Relaxed structures: P4/nmm SmSF(001) on Pm-3m KMgF3(100)

1 cell of SmSF(001) on 1 of KMgF3(100), with [010] along [010]; the film is strained by +2.2% and +2.2% in the plane and −1.7% along its normal. The learned potential PET-MAD placed the film on the substrate, for up to three pairs of terminations. DFT then relaxed up to 6 Å on each side of the interface, with the rest of the substrate held and the rest of the film rigid, and the same atoms of each slab alone.

The strained slab of P4/nmm SmSF(001) alone (6 F, 6 S and 6 Sm atoms), relaxed in r2SCAN+rVV10:
18
Lattice="3.95 0 0 0 3.95 0 0 0 32" pbc="T T F"
S 1.974 2.006 6.865
Sm 3.949 0.031 7.777
F 1.974 0.031 9.295
F 3.949 2.006 9.295
Sm 1.974 2.006 10.809
S 3.949 0.031 11.633
S 1.974 2.004 13.638
Sm 3.949 0.03 14.469
F 1.974 0.03 16.003
F 3.949 2.006 16.003
Sm 1.974 2.006 17.538
S 3.949 0.031 18.368
S 1.974 2.004 20.373
Sm 3.946 0.029 21.148
F 1.976 0.03 22.635
F 0 2.008 22.635
Sm 1.972 2.006 24.103
S 3.946 0.036 25.003

The interface (21 F, 5 K, 5 Mg, 6 S and 6 Sm atoms), relaxed in r2SCAN+rVV10:
43
Lattice="3.95 0 0 0 3.95 0 0 0 51.84" pbc="T T F"
F 3.947 1.976 6.54
F 1.966 3.95 6.54
Mg 1.971 1.976 6.649
K 3.947 3.949 8.534
F 1.974 1.975 8.588
F 1.971 0.001 10.562
Mg 1.976 1.976 10.569
F 3.948 1.975 10.561
K 0 0 12.55
F 1.975 1.975 12.55
F 1.975 0 14.525
F 0 1.975 14.525
Mg 1.975 1.975 14.525
K 0 0 16.5
F 1.975 1.975 16.5
F 1.975 0 18.475
F 0 1.975 18.475
Mg 1.975 1.975 18.475
K 0.001 3.949 20.444
F 1.976 1.974 20.464
F 0.002 1.973 22.425
F 1.977 3.949 22.425
Mg 1.977 1.974 22.469
K 0.002 3.948 24.267
F 1.979 1.973 24.471
S 0.015 3.944 27.285
Sm 1.99 1.969 28.106
F 0.015 1.97 29.639
F 1.99 3.944 29.639
Sm 0.015 3.945 31.152
S 1.991 1.969 31.979
S 0.016 3.943 33.984
Sm 1.991 1.968 34.814
F 0.016 1.968 36.349
F 1.991 3.944 36.349
Sm 0.016 3.944 37.883
S 1.991 1.969 38.714
S 0.016 3.943 40.719
Sm 1.987 1.968 41.494
F 0.017 1.969 42.981
F 1.992 3.947 42.98
Sm 0.014 3.944 44.449
S 1.988 1.975 45.349
